Relaxed structures from a DFT study of an O vacancy near the interface of amorphous SiO2 on amorphous InGaZnO4 (model 2)

They can include metastable forms and reference structures, such as a clean host or a free molecule. Learned potentials proposed many of the starting structures, and made any amorphous part.

A periodic cell (Ga20In20O149Si35Zn20, charge +1, net moment 1 μB), relaxed in r2SCAN:
244
Lattice="11 0 0 0 11 0 0 0 26.7144" pbc="T T T"
In 10.993 9.031 0.046
In 8.396 5.764 0.063
O 3.54 9.043 0.147
Zn 9.045 1.162 0.241
O 7.003 1.441 0.191
O 7.256 3.935 0.534
Zn 10.76 3.518 0.576
O 6.709 6.887 0.737
O 6.805 9.462 0.9
Zn 5.904 0.145 0.979
O 9.753 10.546 0.996
Ga 2.564 10.512 1.088
Zn 2.671 7.547 1.205
O 9.749 7.821 1.299
Zn 2.403 2.544 1.687
O 3.945 6.229 1.695
O 4.24 0.026 1.808
O 9.6 2.43 1.83
O 1.458 9.163 1.787
O 1.06 4.076 1.984
O 1.646 0.85 2.145
O 9.079 5.324 2.077
Zn 10.707 6.555 2.339
In 8.489 9.223 2.26
Zn 10.591 0.689 2.443
In 7.891 3.428 2.57
In 5.716 6.648 2.58
O 3.524 3.295 3.006
O 1.477 6.826 2.988
In 2.828 5.219 3.176
O 6.623 2.006 3.4
O 7.455 7.633 3.448
Ga 4.576 10.26 3.483
O 8.955 10.8 3.544
O 6.74 5.06 3.636
Ga 1.628 8.599 3.587
In 0.01 3.533 3.681
Ga 8.478 5.976 3.807
O 3.519 8.759 3.751
O 6.378 10.184 3.76
Zn 4.839 2.405 4.057
Zn 1.962 0.874 4.22
O 0.18 1.605 4.275
Ga 7.383 0.655 4.442
O 9.149 4.058 4.384
O 4.427 6.253 4.422
O 10.036 6.76 4.397
O 3.879 0.63 4.51
O 0.976 10.043 4.567
O 1.508 4.602 5.054
Zn 6.898 8.663 5.111
Zn 10.102 0.043 5.152
Ga 5.731 5.146 5.333
Ga 3.727 7.725 5.452
O 4.547 3.659 5.648
O 1.718 7.798 5.614
O 8.669 1.291 5.678
In 0.264 6.2 5.98
O 5.053 9.012 5.964
O 6.654 6.726 6.146
O 8.315 9.561 6.103
O 6.2 0.984 6.219
Ga 2.734 3.62 6.159
O 2.375 1.795 6.329
In 9.045 3.207 6.387
O 7.066 4.223 6.376
Ga 1.228 9.515 6.369
In 4.346 0.089 6.527
O 3.943 6.702 7.028
O 0.026 10.832 6.959
O 9.6 5.244 7.057
Zn 6.144 2.716 7.247
Zn 7.833 0.398 7.323
Ga 7.787 5.777 7.296
O 2.756 9.88 7.274
Ga 0.897 1.426 7.441
O 10.873 2.946 7.436
Zn 5.571 7.733 7.488
Ga 9.065 8.872 7.595
O 2.629 4.194 7.915
O 8.016 2.283 8.132
O 0.972 6.295 8.123
O 8.376 7.338 8.319
Ga 2.926 6.03 8.372
O 4.472 0.61 8.596
Zn 0.011 4.524 8.592
O 8.321 10.118 8.804
Zn 3.305 2.577 8.877
O 5.336 3.123 8.943
O 7.189 5.282 9.039
O 1.69 1.42 9.103
O 5.434 8.695 9.063
In 3.593 9.725 9.197
Ga 0.704 7.787 9.421
O 2.591 7.737 9.594
Ga 8.614 2.697 9.803
O 4.147 5.768 9.801
Ga 8.722 6.163 9.841
Ga 5.649 4.684 9.886
O 0.474 9.568 10.01
O 9.97 1.494 10.134
O 9.509 4.386 10.115
Zn 9.777 10.564 10.059
O 10.352 7.025 10.347
In 5.31 1.394 10.398
In 6.991 8.953 10.373
Ga 0.692 1.999 10.519
O 3.694 2.641 10.84
O 1.054 3.817 10.833
O 7.35 2.162 11.083
O 3.464 10.572 11.072
Ga 3.718 7.071 11.169
O 7.876 7.122 11.182
O 6.064 10.656 11.306
O 8.702 9.735 11.559
Ga 2.749 3.907 11.673
O 5.918 4.755 11.713
In 1.548 10.121 11.744
Zn 10.605 4.695 11.913
O 5.311 7.891 11.882
O 0.898 1.105 12.099
O 3.003 5.673 12.255
In 9.64 7.943 12.314
O 2.693 8.252 12.294
In 7.577 0.394 12.492
Zn 6.935 3.406 12.65
In 6.685 6.407 12.784
In 4.364 9.658 12.794
O 10.775 6.295 12.91
Zn 1.469 7.03 13.204
O 0.293 9.085 13.286
O 2.599 3.401 13.435
O 6.172 1.88 13.488
O 8.086 4.752 13.509
O 10.345 3.481 13.6
O 8.999 0.745 13.833
O 2.443 10.488 13.803
In 0.939 2.109 13.897
O 8.144 7.582 13.851
O 5.649 10.508 14.16
In 3.466 5.058 14.29
O 5.278 6.217 14.41
Si 1.132 9.857 14.486
Si 9.18 4.122 14.567
Si 5.617 1.02 14.759
O 0.169 0.075 14.998
Si 9.524 0.003 15.138
O 2.171 6.488 15.095
O 4.147 1.518 15.234
O 8.949 9.518 15.317
O 8.304 3.05 15.416
Si 8.154 8.126 15.377
O 4.018 8.24 15.595
O 1.637 2.472 15.739
O 9.845 5.048 15.74
Si 5.29 7.237 15.709
O 1.42 8.899 15.743
O 6.587 8.156 15.813
O 6.604 1.179 16.046
Si 3.161 2.4 16.147
Si 2.518 7.763 16.057
O 3.885 3.969 16.162
O 9.193 0.81 16.487
Si 7.994 1.887 16.49
O 8.872 7.268 16.52
O 5.073 6.221 16.951
Si 9.398 5.856 17.08
Si 4.647 4.742 17.436
O 2.556 7.524 17.636
O 3.17 1.934 17.678
O 5.92 3.898 17.868
O 8.227 5.093 17.896
O 7.991 2.449 17.999
O 10.562 6.17 18.157
O 0.747 0.773 18.412
Si 7.406 3.853 18.519
O 3.623 4.827 18.653
Si 2.017 1.762 18.794
Si 2.577 7.916 19.208
O 1.396 3.18 19.257
O 9.863 9.768 19.26
O 2.992 9.452 19.468
Si 10.852 0.045 19.568
Si 10.854 6.543 19.717
O 1.129 7.526 19.782
O 2.886 1.078 19.982
O 3.649 7.035 20.018
O 7.382 3.881 20.127
Si 3.789 5.442 20.154
O 9.921 1.128 20.359
O 9.683 7.417 20.438
O 0.119 5.139 20.504
Si 2.553 10.6 20.536
Si 9.286 8.981 20.606
O 0.956 10.5 20.636
Si 1.253 3.984 20.655
O 5.25 5.217 20.728
O 2.646 4.731 21.036
O 7.694 9.041 20.967
Si 6.5 4.447 21.366
Si 9.391 0.581 21.8
O 0.979 2.858 21.785
O 9.816 9.968 21.843
O 7.769 0.531 21.907
O 3.183 10.475 21.991
O 7.342 5.486 22.24
Si 7.236 10.004 22.223
O 5.902 3.239 22.256
O 5.645 9.87 22.315
O 10.039 1.504 22.954
Si 4.4 10.607 23.018
Si 0.461 2.256 23.18
O 4.873 1.103 23.382
O 9.618 4.972 23.391
O 8.832 7.392 23.37
Si 8.262 5.872 23.506
Si 5.327 2.624 23.611
O 7.828 9.713 23.716
O 1.39 1.211 24.027
O 3.979 3.373 24.182
O 0.476 3.471 24.235
O 0.942 6.003 24.271
Si 8.871 8.658 24.378
O 3.897 9.919 24.384
Si 10.78 4.889 24.483
O 6.473 2.788 24.763
O 3.216 7.349 24.806
O 10.304 9.183 24.834
O 7.548 5.617 24.906
Si 2.056 6.369 25.384
O 5.59 8.308 25.446
Si 4.01 8.655 25.367
Si 1.219 1.262 25.649
Si 3.479 3.526 25.707
O 8.174 8.157 25.792
O 2.759 4.957 25.912
O 10.237 4.912 26.038
O 10.802 1.827 26.206
O 2.398 2.358 26.248
O 1.544 10.803 26.261
Si 6.377 2.89 26.378
Si 6.746 8.232 26.54
O 1.299 7.136 26.594
O 4.771 3.175 26.676

A periodic cell (Ga20In20O149Si35Zn20, charge +2), relaxed in r2SCAN:
244
Lattice="11 0 0 0 11 0 0 0 26.7144" pbc="T T T"
In 8.399 5.739 0.039
In 10.996 9.025 0.026
O 3.568 9.031 0.142
Zn 9.055 1.159 0.222
O 7.012 1.434 0.211
O 7.262 3.922 0.544
Zn 10.793 3.513 0.55
O 6.716 6.862 0.719
Zn 5.9 0.111 0.939
O 6.807 9.436 0.895
O 9.753 10.547 0.991
Ga 2.578 10.502 1.057
Zn 2.692 7.531 1.171
O 9.776 7.836 1.316
Zn 2.446 2.54 1.655
O 3.942 6.209 1.701
O 4.242 0.032 1.794
O 9.643 2.436 1.845
O 1.478 9.149 1.757
O 1.094 4.074 1.968
O 1.649 0.852 2.116
O 9.098 5.325 2.065
In 8.5 9.227 2.249
Zn 10.727 6.543 2.315
Zn 10.602 0.676 2.427
In 7.911 3.42 2.566
In 5.729 6.626 2.551
O 3.517 3.264 3.041
O 1.479 6.81 3.014
In 2.831 5.199 3.174
O 6.658 2.019 3.444
O 7.457 7.628 3.421
Ga 1.644 8.593 3.54
Ga 4.575 10.27 3.469
In 0.015 3.497 3.63
O 6.761 5.064 3.634
O 8.976 10.799 3.554
O 3.529 8.757 3.75
O 6.376 10.198 3.75
Ga 8.497 5.982 3.784
Zn 1.992 0.884 4.141
Zn 4.87 2.41 4.071
O 0.216 1.598 4.31
O 9.176 4.038 4.368
O 4.456 6.254 4.425
O 10.034 6.765 4.417
O 3.883 0.636 4.507
Ga 7.408 0.64 4.454
O 1.022 10.05 4.513
Zn 6.831 8.642 5.043
O 1.537 4.58 5.059
Zn 10.131 0.031 5.158
Ga 5.763 5.166 5.33
Ga 3.733 7.721 5.437
O 1.711 7.807 5.643
O 8.687 1.25 5.726
O 4.575 3.67 5.691
In 0.294 6.162 5.952
O 5.049 9.005 5.971
O 8.277 9.535 6.01
O 6.193 1.035 6.223
Ga 2.747 3.613 6.186
O 6.698 6.763 6.191
O 7.113 4.254 6.345
Ga 1.349 9.56 6.291
O 2.446 1.78 6.419
In 9.09 3.184 6.363
In 4.35 0.137 6.537
O 0.071 10.735 6.948
O 9.673 5.168 7.025
O 3.923 6.687 7.019
Zn 6.1 2.806 7.206
Ga 7.884 5.776 7.255
O 2.807 9.895 7.294
Zn 7.777 0.559 7.391
Ga 0.919 1.355 7.461
O 10.891 2.868 7.453
Zn 5.526 7.7 7.499
Ga 8.536 8.922 7.624
O 2.572 4.209 7.943
O 8 2.389 8.142
O 0.957 6.346 8.143
O 8.769 7.289 8.232
Ga 2.913 6.047 8.387
O 4.505 0.638 8.622
Zn 0.077 4.473 8.582
O 8.177 10.223 8.825
Zn 3.288 2.558 8.875
O 5.342 3.192 8.928
O 7.183 5.466 8.988
O 1.693 1.358 9.132
O 5.481 8.711 9.051
In 3.634 9.752 9.218
Ga 0.718 7.724 9.528
O 2.597 7.755 9.63
Ga 8.629 2.697 9.822
Ga 5.679 4.756 9.849
O 4.162 5.815 9.795
Ga 8.758 6.168 9.863
O 0.377 9.509 9.994
O 9.959 1.458 10.097
O 9.494 4.384 10.11
Zn 9.693 10.536 10.094
In 5.364 1.472 10.387
Ga 0.674 1.97 10.52
O 10.394 6.941 10.464
In 6.84 8.929 10.573
O 3.688 2.629 10.824
O 1.035 3.799 10.809
O 7.363 2.158 11.095
O 3.403 10.512 11.098
Ga 3.693 7.07 11.203
O 7.871 7.117 11.185
O 5.989 10.709 11.348
O 8.627 9.72 11.582
Ga 2.734 3.882 11.665
O 5.965 4.761 11.67
In 1.486 10.093 11.724
Zn 10.615 4.708 11.927
O 5.292 7.915 11.914
O 0.859 1.081 12.101
O 3.003 5.643 12.252
O 2.655 8.218 12.344
In 9.621 7.929 12.361
In 7.511 0.386 12.56
Zn 6.95 3.41 12.653
In 6.687 6.377 12.81
In 4.275 9.675 12.875
O 10.746 6.276 12.996
Zn 1.451 6.986 13.254
O 0.244 9.113 13.264
O 2.572 3.374 13.42
O 6.142 1.918 13.508
O 8.087 4.755 13.514
O 10.336 3.475 13.595
O 8.992 0.743 13.833
O 2.404 10.487 13.811
In 0.913 2.087 13.904
O 8.108 7.586 13.857
O 5.652 10.536 14.156
In 3.446 5.015 14.303
O 5.255 6.197 14.398
Si 1.092 9.846 14.485
Si 9.183 4.123 14.575
Si 5.595 1.047 14.778
O 0.144 0.064 15.018
Si 9.497 0.003 15.15
O 2.162 6.442 15.121
O 4.111 1.501 15.237
O 8.907 9.521 15.309
O 8.303 3.047 15.413
Si 8.122 8.126 15.389
O 3.985 8.231 15.551
O 1.614 2.475 15.739
O 9.843 5.05 15.746
Si 5.257 7.225 15.696
O 1.376 8.848 15.706
O 6.553 8.146 15.812
O 6.58 1.207 16.059
Si 2.497 7.743 16.055
Si 3.133 2.386 16.161
O 3.871 3.947 16.169
O 9.164 0.805 16.496
Si 7.981 1.9 16.501
O 8.858 7.27 16.515
O 5.023 6.217 16.936
Si 9.393 5.862 17.084
Si 4.628 4.734 17.441
O 2.553 7.551 17.635
O 3.148 1.915 17.686
O 5.916 3.911 17.86
O 8.218 5.107 17.896
O 7.989 2.465 18.005
O 10.559 6.184 18.152
O 0.73 0.767 18.421
Si 7.399 3.868 18.521
O 3.61 4.814 18.66
Si 1.996 1.756 18.807
Si 2.573 7.92 19.216
O 1.38 3.18 19.253
O 9.851 9.764 19.266
O 2.987 9.454 19.488
Si 10.837 0.039 19.579
Si 10.846 6.544 19.718
O 1.126 7.521 19.786
O 2.867 1.081 19.997
O 3.648 7.029 20.01
O 7.374 3.894 20.126
Si 3.774 5.437 20.161
O 9.905 1.121 20.37
O 9.675 7.413 20.441
O 0.097 5.136 20.498
Si 9.274 8.975 20.61
O 0.941 10.496 20.648
Si 2.539 10.601 20.552
Si 1.233 3.984 20.651
O 5.227 5.201 20.747
O 2.622 4.735 21.038
O 7.682 9.032 20.969
Si 6.495 4.45 21.369
Si 9.377 0.573 21.81
O 0.958 2.856 21.779
O 7.755 0.522 21.923
O 9.8 9.959 21.852
O 3.168 10.486 22.008
O 7.337 5.5 22.231
Si 7.223 9.992 22.223
O 5.93 3.232 22.266
O 5.631 9.859 22.309
O 10.03 1.494 22.966
Si 4.398 10.606 23.018
Si 0.452 2.248 23.173
O 4.887 1.095 23.394
O 9.614 4.955 23.385
O 8.853 7.381 23.373
Si 8.264 5.866 23.494
Si 5.345 2.614 23.613
O 7.808 9.69 23.721
O 1.392 1.206 24.015
O 3.997 3.37 24.179
O 0.478 3.46 24.236
O 0.943 5.995 24.259
Si 8.874 8.653 24.369
O 3.906 9.916 24.389
Si 10.781 4.88 24.469
O 6.484 2.773 24.776
O 3.22 7.34 24.802
O 10.301 9.199 24.826
O 7.544 5.606 24.893
Si 2.058 6.358 25.37
O 5.603 8.287 25.432
Si 4.025 8.642 25.353
Si 1.225 1.253 25.633
Si 3.489 3.52 25.697
O 8.194 8.14 25.795
O 2.761 4.947 25.906
O 10.245 4.906 26.03
O 10.812 1.816 26.206
O 2.408 2.347 26.24
O 1.549 10.791 26.244
Si 6.38 2.878 26.386
Si 6.758 8.211 26.524
O 1.303 7.122 26.587
O 4.772 3.168 26.684

A periodic cell (Ga20In20O149Si35Zn20), relaxed in r2SCAN:
244
Lattice="11 0 0 0 11 0 0 0 26.7144" pbc="T T T"
In 8.404 5.758 0.09
In 10.966 8.992 0.059
O 6.983 1.412 0.21
O 3.471 9.024 0.165
Zn 9.031 1.111 0.267
O 7.23 3.915 0.548
Zn 10.746 3.462 0.588
O 6.692 6.875 0.708
O 6.777 9.451 0.923
O 9.723 10.489 1.028
Zn 5.898 0.149 1.088
Ga 2.497 10.469 1.139
O 9.681 7.732 1.23
Zn 2.62 7.536 1.273
O 3.921 6.187 1.643
O 4.185 0.026 1.817
Zn 2.422 2.43 1.774
O 9.578 2.359 1.832
O 1.365 9.133 1.847
O 1.071 3.974 1.977
O 9.087 5.258 2.055
O 1.605 0.781 2.219
Zn 10.691 6.514 2.304
In 8.465 9.144 2.266
Zn 10.555 0.607 2.507
In 5.693 6.569 2.536
In 7.861 3.344 2.576
O 1.46 6.775 2.924
O 3.603 3.273 2.963
In 2.805 5.161 3.123
O 6.599 1.898 3.397
O 7.425 7.564 3.415
Ga 4.487 10.225 3.484
O 6.734 4.996 3.601
O 8.916 10.677 3.601
In 0.013 3.449 3.675
Ga 1.539 8.543 3.69
O 3.457 8.711 3.684
Ga 8.472 5.914 3.773
O 6.29 10.123 3.757
Zn 4.813 2.315 4.093
O 0.118 1.528 4.297
O 9.136 3.999 4.326
O 10.022 6.729 4.338
Zn 1.879 0.727 4.421
O 4.424 6.192 4.369
Ga 7.344 0.541 4.479
O 3.836 0.564 4.574
O 0.851 9.915 4.768
O 1.504 4.542 4.997
Zn 6.773 8.567 5.062
Zn 10.072 10.944 5.225
Ga 5.726 5.112 5.304
Ga 3.654 7.632 5.381
O 1.748 7.654 5.5
O 4.55 3.618 5.65
O 8.639 1.269 5.651
In 0.26 6.16 5.923
O 4.942 8.899 5.971
Ga 2.732 3.622 6.138
O 6.626 6.701 6.113
O 8.013 9.602 6.145
O 6.163 0.978 6.263
O 2.285 1.829 6.276
In 9.023 3.181 6.33
O 7.051 4.209 6.351
In 4.406 10.925 6.569
Ga 0.972 9.299 6.706
O 9.593 5.157 6.908
O 3.864 6.567 6.967
O 10.917 10.915 7.051
Zn 6.089 2.736 7.222
Ga 7.834 5.786 7.213
O 2.651 9.974 7.229
Zn 7.896 0.516 7.346
Ga 0.838 1.456 7.377
O 10.803 2.929 7.491
Zn 5.33 7.576 7.541
Ga 7.997 8.873 7.785
O 2.673 4.158 7.909
O 0.936 6.137 8.021
O 8.017 2.374 8.129
O 8.782 7.271 8.066
Ga 2.844 6.024 8.386
Zn 10.951 4.536 8.524
O 4.36 0.715 8.61
O 6.316 8.639 8.656
Zn 3.366 2.635 8.848
O 8.314 10.336 8.877
O 5.417 3.173 8.985
O 7.232 5.45 8.992
Ga 0.623 7.962 8.955
O 1.672 1.41 9.094
In 2.706 10.444 9.212
O 2.494 7.671 9.526
O 4.233 5.873 9.72
Ga 8.828 6.33 9.738
Ga 8.651 2.787 9.774
Ga 5.723 4.786 9.839
Zn 9.89 10.6 9.909
O 0.691 9.836 10.031
O 9.533 4.501 10.082
O 9.958 1.565 10.222
O 10.406 7.316 10.221
In 5.324 1.437 10.388
Ga 0.695 2.018 10.555
In 6.937 9.01 10.57
O 3.676 2.658 10.826
O 1.066 3.818 10.857
Ga 3.62 7.169 11.038
O 7.382 2.254 11.069
O 3.42 10.669 11.127
O 7.941 7.162 11.162
O 6.084 10.752 11.388
O 8.774 9.813 11.541
Ga 2.767 3.954 11.657
O 5.933 4.812 11.689
O 5.321 7.975 11.742
Zn 10.607 4.733 11.859
In 1.524 10.142 11.936
O 0.913 1.159 12.159
O 3.022 5.735 12.191
In 9.691 8 12.244
O 2.734 8.307 12.32
In 7.757 0.544 12.374
Zn 6.887 3.45 12.653
In 6.71 6.451 12.74
O 10.793 6.337 12.827
In 4.384 9.72 12.763
Zn 1.477 7.076 13.176
O 2.608 3.485 13.435
O 0.307 9.066 13.424
O 6.233 1.86 13.469
O 8.033 4.79 13.549
O 10.309 3.539 13.581
O 8.157 7.638 13.812
O 9.056 0.793 13.86
In 0.925 2.209 13.906
O 2.438 10.495 13.92
In 3.483 5.149 14.245
O 5.55 10.509 14.234
O 5.273 6.322 14.366
Si 9.149 4.152 14.568
Si 1.133 9.876 14.621
Si 5.612 1.039 14.74
O 0.172 0.099 15.098
O 2.171 6.545 15.088
Si 9.529 0.033 15.172
O 4.16 1.633 15.178
Si 8.162 8.157 15.348
O 8.951 9.549 15.329
O 8.298 3.067 15.426
O 1.631 2.547 15.741
O 9.837 5.061 15.744
Si 5.3 7.294 15.702
O 4.015 8.277 15.659
O 6.6 8.205 15.797
O 1.422 8.928 15.886
O 6.578 1.21 16.047
Si 3.167 2.473 16.117
Si 2.524 7.775 16.105
O 3.877 4.044 16.152
O 9.157 0.825 16.519
Si 7.967 1.909 16.497
O 8.863 7.28 16.493
O 5.121 6.248 16.928
Si 9.386 5.877 17.076
Si 4.652 4.788 17.429
O 3.177 1.964 17.639
O 2.581 7.464 17.674
O 5.91 3.928 17.875
O 8.221 5.119 17.909
O 7.97 2.475 18.006
O 10.556 6.189 18.149
O 0.756 0.769 18.385
Si 7.394 3.879 18.529
O 3.632 4.872 18.652
Si 2.028 1.762 18.756
O 1.4 3.17 19.242
Si 2.579 7.897 19.236
O 9.879 9.757 19.24
Si 10.858 0.045 19.544
O 2.992 9.438 19.47
Si 10.848 6.535 19.715
O 1.124 7.517 19.799
O 2.91 1.069 19.93
O 7.37 3.89 20.138
O 3.64 7.034 20.078
Si 3.785 5.438 20.174
O 9.914 1.124 20.324
O 9.676 7.411 20.43
O 0.112 5.121 20.485
Si 2.563 10.607 20.52
Si 1.245 3.961 20.648
Si 9.284 8.979 20.586
O 0.964 10.521 20.62
O 5.238 5.199 20.758
O 7.689 9.041 20.939
O 2.636 4.708 21.032
Si 6.49 4.429 21.393
Si 9.378 0.579 21.766
O 0.975 2.828 21.771
O 9.816 9.97 21.812
O 7.755 0.527 21.858
O 3.19 10.506 21.974
Si 7.225 10.002 22.197
O 5.893 3.212 22.272
O 7.329 5.466 22.267
O 5.635 9.85 22.309
O 10.02 1.5 22.922
Si 4.392 10.585 23.029
Si 0.451 2.229 23.173
O 4.892 1.068 23.413
O 9.62 4.975 23.394
O 8.806 7.396 23.363
Si 8.262 5.869 23.524
Si 5.321 2.599 23.636
O 7.838 9.732 23.681
O 1.359 1.171 24.025
O 3.963 3.334 24.195
O 0.469 3.449 24.215
O 0.936 5.977 24.286
Si 8.852 8.665 24.372
O 3.845 9.879 24.365
Si 10.774 4.864 24.494
O 6.47 2.776 24.78
O 3.2 7.316 24.831
O 10.29 9.168 24.835
O 7.563 5.618 24.928
Si 2.043 6.336 25.414
Si 3.961 8.643 25.392
O 5.547 8.331 25.465
Si 1.19 1.222 25.655
Si 3.451 3.477 25.724
O 8.125 8.199 25.77
O 2.734 4.911 25.919
O 10.23 4.862 26.041
O 10.765 1.79 26.183
O 2.373 2.306 26.246
O 1.5 10.768 26.284
Si 6.361 2.861 26.4
Si 6.715 8.241 26.544
O 1.276 7.108 26.611
O 4.75 3.129 26.681

A periodic cell (Ga20In20O149Si35Zn20, charge +2), relaxed in HSE06:
244
Lattice="11 0 0 0 11 0 0 0 26.7144" pbc="T T T"
In 8.367 5.651 0.023
In 10.965 9.014 0.029
O 3.538 9.031 0.118
Zn 9.044 1.129 0.214
O 6.979 1.385 0.199
Zn 10.793 3.482 0.562
O 7.246 3.859 0.558
O 6.733 6.814 0.707
Zn 5.868 0.042 0.901
O 6.784 9.377 0.892
O 9.722 10.525 1.008
Ga 2.547 10.494 1.063
Zn 2.686 7.537 1.162
O 9.764 7.832 1.31
Zn 2.471 2.487 1.686
O 3.946 6.202 1.669
O 4.216 0.018 1.783
O 1.448 9.151 1.769
O 9.638 2.394 1.857
O 1.091 4.01 1.996
O 9.095 5.288 2.038
O 1.633 0.828 2.155
In 8.47 9.181 2.237
Zn 10.724 6.527 2.278
Zn 10.567 0.622 2.462
In 5.727 6.577 2.522
In 7.918 3.367 2.582
O 3.55 3.261 3.042
O 1.482 6.801 2.963
In 2.813 5.177 3.093
O 7.425 7.596 3.407
O 6.705 1.97 3.49
Ga 1.648 8.578 3.544
Ga 4.544 10.252 3.457
In 0.015 3.4 3.638
O 6.78 5.033 3.609
O 8.956 10.673 3.602
Ga 8.494 5.967 3.731
O 3.527 8.721 3.698
O 6.333 10.165 3.753
Zn 4.892 2.354 4.068
Zn 1.956 0.822 4.197
O 0.162 1.51 4.346
O 9.194 3.993 4.355
O 4.454 6.204 4.377
O 10.019 6.755 4.368
O 3.862 0.598 4.525
Ga 7.404 0.556 4.519
O 1.035 10 4.615
O 1.533 4.587 5.007
Zn 6.768 8.609 5.043
Zn 10.106 10.842 5.196
Ga 5.798 5.159 5.296
Ga 3.731 7.637 5.388
O 1.772 7.688 5.572
O 4.636 3.681 5.656
O 8.737 1.16 5.768
In 0.271 6.136 5.881
O 4.917 8.986 5.982
Ga 2.844 3.741 6.08
O 6.642 6.742 6.134
O 6.151 1.053 6.187
O 7.868 9.636 6.207
O 2.421 1.916 6.272
In 9.006 3.139 6.335
O 7.126 4.253 6.358
Ga 1.29 9.325 6.356
In 4.356 0.053 6.53
O 9.631 5.196 6.934
O 10.582 9.612 6.9
O 3.926 6.649 7.005
Zn 6.108 2.786 7.211
Ga 7.857 5.829 7.23
O 2.609 10.057 7.342
Zn 7.679 0.419 7.391
O 10.77 2.972 7.523
Zn 5.524 7.718 7.486
Ga 8.932 8.993 7.512
Ga 1.174 1.921 7.552
O 2.562 4.243 7.854
O 7.969 2.311 8.136
O 0.917 6.39 8.104
O 8.675 7.323 8.172
Ga 2.871 6.099 8.37
Zn 10.825 4.688 8.549
O 4.593 0.544 8.587
O 5.338 3.212 8.931
O 8.266 10.121 8.865
Zn 3.35 2.886 9.03
O 7.143 5.497 8.965
O 5.413 8.655 9.083
O 1.784 1.574 9.188
In 3.611 9.748 9.205
Ga 0.704 7.799 9.517
O 2.578 7.761 9.574
Ga 8.615 2.7 9.797
O 4.084 5.768 9.805
Ga 8.698 6.265 9.823
Ga 5.671 4.795 9.855
O 0.425 9.575 10.045
O 9.991 1.518 10.118
O 9.451 4.438 10.071
Zn 9.72 10.581 10.12
In 5.338 1.439 10.359
O 10.348 7.024 10.398
In 6.938 9.019 10.411
Ga 0.673 2.043 10.595
O 3.783 2.726 10.922
O 1.056 3.834 10.938
O 7.344 2.175 11.072
O 3.411 10.565 11.068
Ga 3.703 7.071 11.203
O 7.849 7.202 11.167
O 6.021 10.707 11.308
O 8.652 9.771 11.613
O 5.997 4.832 11.658
Ga 2.748 3.918 11.776
In 1.515 10.134 11.768
O 5.275 7.923 11.907
Zn 10.592 4.746 11.953
O 0.897 1.124 12.146
O 3.039 5.679 12.313
O 2.647 8.253 12.271
In 9.603 7.985 12.357
In 7.496 0.4 12.562
Zn 6.927 3.442 12.631
In 6.672 6.45 12.8
In 4.315 9.684 12.799
O 10.743 6.349 12.935
Zn 1.439 7.073 13.264
O 0.284 9.103 13.31
O 6.156 1.935 13.506
O 2.576 3.436 13.523
O 8.067 4.768 13.533
O 10.317 3.497 13.61
O 2.435 10.476 13.809
O 8.959 0.723 13.854
In 0.905 2.147 13.946
O 8.11 7.607 13.866
O 5.638 10.564 14.113
In 3.449 5.097 14.363
O 5.268 6.245 14.426
Si 1.12 9.878 14.509
Si 9.153 4.129 14.587
Si 5.596 1.06 14.764
O 0.149 0.095 14.999
O 2.157 6.533 15.121
O 4.129 1.539 15.241
Si 9.504 10.998 15.157
O 8.961 9.503 15.338
O 8.297 3.044 15.429
Si 8.139 8.13 15.405
O 4.012 8.262 15.616
Si 5.28 7.256 15.732
O 1.621 2.458 15.779
O 9.834 5.045 15.753
O 6.575 8.176 15.838
O 1.418 8.934 15.77
O 6.586 1.185 16.044
Si 2.514 7.801 16.091
Si 3.148 2.407 16.173
O 3.861 3.98 16.193
O 9.167 0.8 16.501
Si 7.976 1.884 16.501
O 8.846 7.248 16.527
O 5.046 6.23 16.957
Si 9.394 5.849 17.096
Si 4.64 4.752 17.459
O 3.178 1.928 17.695
O 2.556 7.546 17.66
O 5.926 3.918 17.854
O 8.242 5.079 17.92
O 7.968 2.442 18.007
O 10.567 6.179 18.152
O 0.758 0.769 18.424
Si 7.399 3.85 18.525
O 3.635 4.83 18.685
Si 2.024 1.755 18.81
Si 2.579 7.915 19.237
O 9.88 9.763 19.247
O 1.405 3.174 19.265
O 2.991 9.447 19.497
Si 10.857 0.04 19.571
Si 10.854 6.537 19.715
O 1.134 7.508 19.799
O 2.892 1.072 19.995
O 3.652 7.034 20.04
O 7.353 3.873 20.127
Si 3.78 5.443 20.187
O 9.912 1.116 20.35
O 9.684 7.415 20.424
O 0.104 5.128 20.491
Si 9.287 8.976 20.58
O 0.954 10.508 20.65
Si 2.55 10.6 20.552
Si 1.242 3.982 20.656
O 5.225 5.203 20.784
O 7.694 9.036 20.927
O 2.622 4.74 21.05
Si 6.492 4.434 21.376
Si 9.383 0.566 21.785
O 0.964 2.859 21.785
O 9.804 9.955 21.825
O 7.765 0.514 21.899
O 3.176 10.478 22.008
O 7.349 5.478 22.225
Si 7.237 9.984 22.188
O 5.93 3.219 22.277
O 5.645 9.857 22.274
O 10.033 1.483 22.942
Si 4.416 10.587 23.002
Si 0.449 2.236 23.166
O 4.896 1.074 23.39
O 9.608 4.934 23.395
O 8.854 7.359 23.37
Si 8.265 5.849 23.49
Si 5.341 2.593 23.614
O 7.814 9.67 23.683
O 1.379 1.194 24.016
O 3.99 3.339 24.179
O 0.465 3.437 24.239
O 0.929 5.969 24.267
Si 8.864 8.636 24.356
O 3.939 9.887 24.37
Si 10.772 4.855 24.477
O 6.471 2.751 24.783
O 3.196 7.329 24.786
O 10.281 9.183 24.834
O 7.536 5.589 24.881
Si 4.01 8.62 25.342
Si 2.048 6.341 25.366
O 5.575 8.229 25.449
Si 1.209 1.249 25.631
Si 3.477 3.5 25.691
O 8.172 8.133 25.771
O 2.763 4.933 25.892
O 10.233 4.873 26.035
O 10.794 1.802 26.2
O 2.39 2.34 26.241
O 1.527 10.795 26.253
Si 6.357 2.831 26.39
Si 6.75 8.161 26.513
O 1.297 7.106 26.581
O 4.754 3.14 26.679
